Relaxed structures: R-3c Ga2O3(01-12) on Pna21 MgSiN2(010)

1 cell of Ga2O3(01-12) on 1 of MgSiN2(010), with [2-1-10] along [001]; the film is strained by −0.2% and −1.1% in the plane and +0.9% along its normal. The learned potential PET-MAD placed the film on the substrate, for up to three pairs of terminations. DFT then relaxed up to 6 Å on each side of the interface, with the rest of the substrate held and the rest of the film rigid, and the same atoms of each slab alone.

The interface (20 Ga, 12 Mg, 24 N, 30 O and 12 Si atoms), relaxed in r2SCAN+rVV10:
98
Lattice="4.9739 0 0 0 5.2609 0 0 0 50.4" pbc="T T F"
N 2.893 2.103 7.096
Mg 4.916 2.171 7.253
N 0.722 0.272 7.492
Si 2.347 0.647 7.589
N 3.202 4.99 8.72
Mg 2.475 3.116 8.83
Si 4.932 4.886 8.891
N 0.377 3.203 9.073
N 0.383 0.575 10.312
Si 4.906 2.266 10.489
Mg 2.491 0.452 10.554
N 3.179 2.385 10.683
N 0.697 2.888 11.917
Si 2.422 3 12.112
Mg 4.971 4.82 12.095
N 2.87 4.688 12.305
N 2.87 2.057 13.524
Si 2.422 0.37 13.717
Mg 4.971 2.189 13.734
N 0.694 0.257 13.909
N 3.18 5.004 15.142
Mg 2.485 3.072 15.318
Si 4.909 4.891 15.334
N 0.383 3.204 15.527
N 0.383 0.573 16.747
Si 4.909 2.261 16.94
Mg 2.485 0.441 16.957
N 3.18 2.373 17.132
N 0.694 2.888 18.365
Mg 4.971 4.82 18.54
Si 2.422 3 18.557
N 2.87 4.688 18.75
N 2.87 2.057 19.97
Si 2.421 0.368 20.153
Mg 0.009 2.188 20.2
N 0.694 0.245 20.349
N 3.179 5.005 21.571
Mg 2.497 3.096 21.772
Si 4.903 4.888 21.775
N 0.407 3.211 22.035
N 0.344 0.578 23.151
Mg 2.478 0.534 23.349
Si 4.923 2.233 23.43
N 3.214 2.425 23.612
N 0.748 2.681 24.933
Si 2.453 3.124 24.974
Mg 0.281 4.841 24.983
N 2.402 4.814 25.04
O 3.269 2.802 26.41
O 4.501 0.387 26.589
Ga 0.123 2.239 26.772
Ga 2.698 5.129 26.863
O 1.089 3.731 27.606
O 1.636 1.161 27.673
Ga 2.584 2.637 28.399
Ga 0.155 5.195 28.4
O 4.311 1.863 28.719
O 3.348 4.473 28.681
O 0.864 0.135 30.155
O 1.834 2.777 30.165
Ga 0.095 2.021 30.462
Ga 2.595 4.645 30.483
O 4.096 3.476 31.249
O 3.567 0.839 31.251
Ga 2.586 2.293 32.03
Ga 0.099 4.924 32.03
O 0.852 1.543 32.364
O 1.835 4.173 32.364
O 3.339 2.453 33.8
O 4.321 5.083 33.8
Ga 0.099 1.702 34.133
Ga 2.586 4.334 34.133
O 1.607 0.522 34.914
O 1.079 3.153 34.912
Ga 2.586 1.973 35.692
Ga 0.099 4.604 35.692
O 4.322 1.222 36.025
O 3.338 3.853 36.026
O 1.833 2.133 37.462
O 0.852 4.763 37.462
Ga 0.099 1.383 37.795
Ga 2.586 4.012 37.795
O 3.566 0.202 38.574
O 4.094 2.832 38.576
Ga 2.588 1.655 39.345
Ga 0.097 4.287 39.344
O 0.862 0.898 39.712
O 1.824 3.529 39.711
O 3.362 1.791 41.076
O 4.297 4.423 41.076
Ga 0.142 1.051 41.501
Ga 2.543 3.679 41.501
O 1.056 2.534 42.319
O 1.63 5.164 42.319
Ga 2.76 1.339 42.898
Ga 4.9 3.968 42.899
O 4.35 0.47 43.323
O 3.312 3.099 43.327

The strained slab of R-3c Ga2O3(01-12) alone (20 Ga and 30 O atoms), relaxed in r2SCAN+rVV10:
50
Lattice="4.9739 0 0 0 5.2609 0 0 0 30.24" pbc="T T F"
O 4.34 0.566 6.73
O 3.319 3.197 6.73
Ga 4.906 2.328 7.144
Ga 2.753 4.958 7.144
O 1.625 1.143 7.72
O 1.059 3.773 7.72
Ga 2.547 2.623 8.538
Ga 0.137 5.254 8.538
O 4.299 1.89 8.969
O 3.359 4.52 8.969
O 0.86 0.141 10.323
O 1.825 2.772 10.324
Ga 0.098 2.019 10.697
Ga 2.586 4.649 10.697
O 3.566 0.838 11.475
O 4.093 3.469 11.475
Ga 2.586 2.289 12.23
Ga 0.099 4.92 12.23
O 0.851 1.538 12.564
O 1.834 4.169 12.563
O 3.339 2.449 14
O 4.32 5.079 14
Ga 0.099 1.698 14.333
Ga 2.586 4.329 14.333
O 1.606 0.517 15.114
O 1.079 3.148 15.112
Ga 2.586 1.969 15.892
Ga 0.099 4.599 15.892
O 4.321 1.218 16.225
O 3.338 3.849 16.226
O 1.833 2.128 17.662
O 0.852 4.759 17.662
Ga 0.099 1.379 17.995
Ga 2.586 4.008 17.995
O 3.566 0.198 18.774
O 4.093 2.828 18.776
Ga 2.587 1.651 19.545
Ga 0.096 4.282 19.544
O 0.861 0.894 19.912
O 1.823 3.525 19.911
O 3.361 1.786 21.276
O 4.297 4.419 21.276
Ga 0.141 1.046 21.701
Ga 2.542 3.675 21.701
O 1.056 2.529 22.519
O 1.629 5.159 22.519
Ga 2.76 1.334 23.098
Ga 4.899 3.964 23.099
O 4.349 0.466 23.523
O 3.312 3.094 23.527

The interface (20 Ga, 12 Mg, 24 N, 30 O and 12 Si atoms), relaxed in r2SCAN+rVV10:
98
Lattice="4.9739 0 0 0 5.2609 0 0 0 50.4" pbc="T T F"
N 0.668 2.891 7.079
Mg 4.923 4.757 7.234
N 2.91 4.677 7.5
Si 2.206 3.144 7.559
N 2.884 2.048 8.683
Si 2.416 0.367 8.868
Mg 4.939 2.175 8.851
N 0.69 0.256 9.053
N 3.176 5.019 10.306
Mg 2.484 3.079 10.505
Si 4.907 4.893 10.486
N 0.373 3.203 10.68
N 0.381 0.576 11.899
Mg 2.485 0.441 12.114
Si 4.909 2.261 12.097
N 3.18 2.373 12.289
N 0.694 2.888 13.522
Si 2.422 3 13.714
Mg 4.971 4.82 13.697
N 2.87 4.688 13.907
N 2.87 2.057 15.127
Si 2.422 0.37 15.319
Mg 4.971 2.189 15.336
N 0.694 0.257 15.512
N 3.18 5.004 16.744
Mg 2.485 3.072 16.92
Si 4.909 4.891 16.937
N 0.383 3.204 17.129
N 0.383 0.573 18.349
Si 4.909 2.261 18.542
Mg 2.485 0.441 18.559
N 3.18 2.373 18.734
N 0.694 2.888 19.967
Mg 4.973 4.821 20.146
Si 2.424 3.001 20.157
N 2.866 4.69 20.346
N 2.875 2.059 21.568
Si 2.426 0.371 21.758
Mg 0.008 2.182 21.789
N 0.698 0.252 21.978
N 3.183 5 23.168
Mg 2.502 3.098 23.359
Si 4.896 4.857 23.386
N 0.452 3.199 23.599
N 0.298 0.534 24.798
Mg 2.487 0.517 24.967
Si 4.913 2.239 24.95
N 3.245 2.441 25.104
O 0.804 2.353 26.425
O 2.023 4.851 26.619
Ga 0.245 0.241 26.847
Ga 2.67 2.994 26.809
O 4.211 4.111 27.63
O 3.689 1.469 27.659
Ga 2.702 0.036 28.42
Ga 0.169 2.641 28.417
O 0.954 0.789 28.722
O 1.921 3.366 28.724
O 4.403 2.485 30.181
O 3.433 5.106 30.174
Ga 0.19 0.608 30.493
Ga 2.665 3.229 30.49
O 1.692 1.777 31.274
O 1.164 4.41 31.265
Ga 2.67 0.327 32.048
Ga 0.183 2.958 32.049
O 4.406 1.078 32.382
O 3.422 3.708 32.382
O 1.918 0.168 33.818
O 0.936 2.798 33.819
Ga 0.183 0.917 34.152
Ga 2.67 3.549 34.152
O 3.65 2.098 34.93
O 4.178 4.729 34.933
Ga 2.67 0.647 35.711
Ga 0.183 3.278 35.71
O 0.936 1.398 36.044
O 1.919 4.029 36.044
O 3.423 0.488 37.481
O 4.404 3.118 37.48
Ga 0.183 1.239 37.814
Ga 2.67 3.868 37.814
O 1.691 2.419 38.595
O 1.163 5.049 38.592
Ga 2.668 0.964 39.362
Ga 0.185 3.596 39.363
O 4.395 1.722 39.729
O 3.433 4.353 39.731
O 1.894 0.828 41.095
O 0.959 3.46 41.094
Ga 0.14 1.572 41.519
Ga 2.713 4.2 41.52
O 4.201 0.087 42.337
O 3.627 2.717 42.338
Ga 2.497 1.283 42.917
Ga 0.357 3.912 42.916
O 0.909 2.152 43.345
O 1.947 4.781 43.341
